Relaxed structures: Immm CsS(011) on F-43m ZnS(110)

2 cells of CsS(011) on 3 of ZnS(110), with [100] along [001]; the film is strained by +4.7% and −1.1% in the plane and −1.0% along its normal. The learned potential PET-MAD placed the film on the substrate, for up to three pairs of terminations. DFT then relaxed up to 6 Å on each side of the interface, with the rest of the substrate held and the rest of the film rigid, and the same atoms of each slab alone.

The interface (16 Cs, 46 S and 30 Zn atoms), relaxed in r2SCAN+rVV10:
92
Lattice="0 5.3705 0 -11.3925 0 0 0 0 53.76" pbc="T T F"
S -7.597 4.121 7.07
S -3.799 4.121 7.07
S -0.002 4.121 7.07
Zn -9.497 3.067 7.636
Zn -5.699 3.067 7.636
Zn -1.902 3.067 7.636
Zn -11.391 5.366 9.011
Zn -7.593 5.366 9.011
Zn -3.796 5.366 9.011
S -9.493 1.343 9.112
S -5.695 1.343 9.112
S -1.898 1.343 9.112
Zn -9.493 2.696 11.018
Zn -5.695 2.696 11.018
Zn -1.898 2.696 11.018
S -11.391 4.047 10.969
S -7.594 4.047 10.969
S -3.796 4.047 10.969
Zn -7.595 0 12.889
Zn -3.797 0 12.889
Zn 0 0 12.889
S -9.494 1.343 12.889
S -5.696 1.343 12.889
S -1.899 1.343 12.889
Zn -9.494 2.685 14.788
Zn -5.696 2.685 14.788
Zn -1.899 2.685 14.788
S -7.595 4.028 14.788
S -3.797 4.028 14.788
S 0 4.028 14.788
Zn -7.595 0 16.687
Zn -3.797 0 16.687
Zn 0 0 16.687
S -9.494 1.343 16.687
S -5.696 1.343 16.687
S -1.899 1.343 16.687
Zn -9.494 2.685 18.585
Zn -5.696 2.685 18.585
Zn -1.899 2.685 18.585
S -7.595 4.028 18.585
S -3.797 4.028 18.585
S 0 4.028 18.585
Zn -3.801 0.035 20.443
Zn -11.377 0.021 20.459
S -9.48 1.373 20.515
S -5.707 1.37 20.507
S -1.89 1.363 20.492
Zn -7.595 5.367 20.494
S -3.793 4.026 22.324
Zn -1.887 2.7 22.436
S -11.376 4.036 22.365
Zn -9.475 2.683 22.482
Zn -5.705 2.697 22.462
S -7.592 4.071 22.453
Zn -3.763 0.353 23.805
Zn -0.017 0.369 23.863
Zn -7.559 0.397 24.04
S -9.518 1.442 24.442
S -5.624 1.465 24.41
S -1.896 1.463 24.373
Cs -9.377 3.952 27.218
Cs -3.627 1.682 27.451
S -7.149 1.274 27.576
S -1.446 4.35 27.679
S -8.422 1.292 29.265
S -2.682 4.353 29.394
Cs -6.221 4.037 29.744
Cs -0.47 1.625 29.787
Cs -8.137 1.5 32.779
Cs -2.441 4.186 32.779
S -0.185 1.471 33.303
S -5.881 4.156 33.303
S -1.61 1.536 34.86
S -7.306 4.221 34.86
Cs -5.055 1.502 35.381
Cs -10.751 4.187 35.381
Cs -1.359 1.5 38.379
Cs -7.055 4.186 38.379
S -4.8 1.471 38.902
S -10.496 4.156 38.902
S -6.224 1.536 40.46
S -0.528 4.221 40.46
Cs -9.669 1.502 40.981
Cs -3.972 4.187 40.981
Cs -5.957 1.505 43.987
Cs -0.261 4.19 43.987
S -9.424 1.505 44.458
S -3.728 4.19 44.458
S -10.771 1.499 46.095
S -5.075 4.184 46.095
Cs -2.886 1.501 46.56
Cs -8.582 4.186 46.56

The strained slab of Immm CsS(011) alone (16 Cs and 16 S atoms), relaxed in r2SCAN+rVV10:
32
Lattice="0 5.3705 0 -11.3925 0 0 0 0 33.6" pbc="T T F"
Cs -3.532 1.559 7.141
Cs -9.227 4.252 7.142
S -7.038 1.566 7.572
S -1.342 4.244 7.573
S -8.384 1.566 9.205
S -2.689 4.244 9.204
Cs -0.458 1.558 9.693
Cs -6.154 4.25 9.692
Cs -8.056 1.534 12.69
Cs -2.359 4.219 12.69
S -0.104 1.504 13.213
S -5.8 4.19 13.213
S -1.528 1.569 14.771
S -7.225 4.254 14.771
Cs -4.973 1.535 15.292
Cs -10.669 4.221 15.292
Cs -1.277 1.534 18.289
Cs -6.973 4.219 18.289
S -4.718 1.504 18.813
S -10.414 4.19 18.813
S -6.143 1.569 20.37
S -0.446 4.254 20.37
Cs -9.587 1.535 20.892
Cs -3.891 4.221 20.892
Cs -5.875 1.538 23.898
Cs -0.179 4.223 23.898
S -9.342 1.538 24.369
S -3.646 4.223 24.369
S -10.689 1.532 26.006
S -4.993 4.218 26.006
Cs -2.804 1.534 26.471
Cs -8.501 4.219 26.471
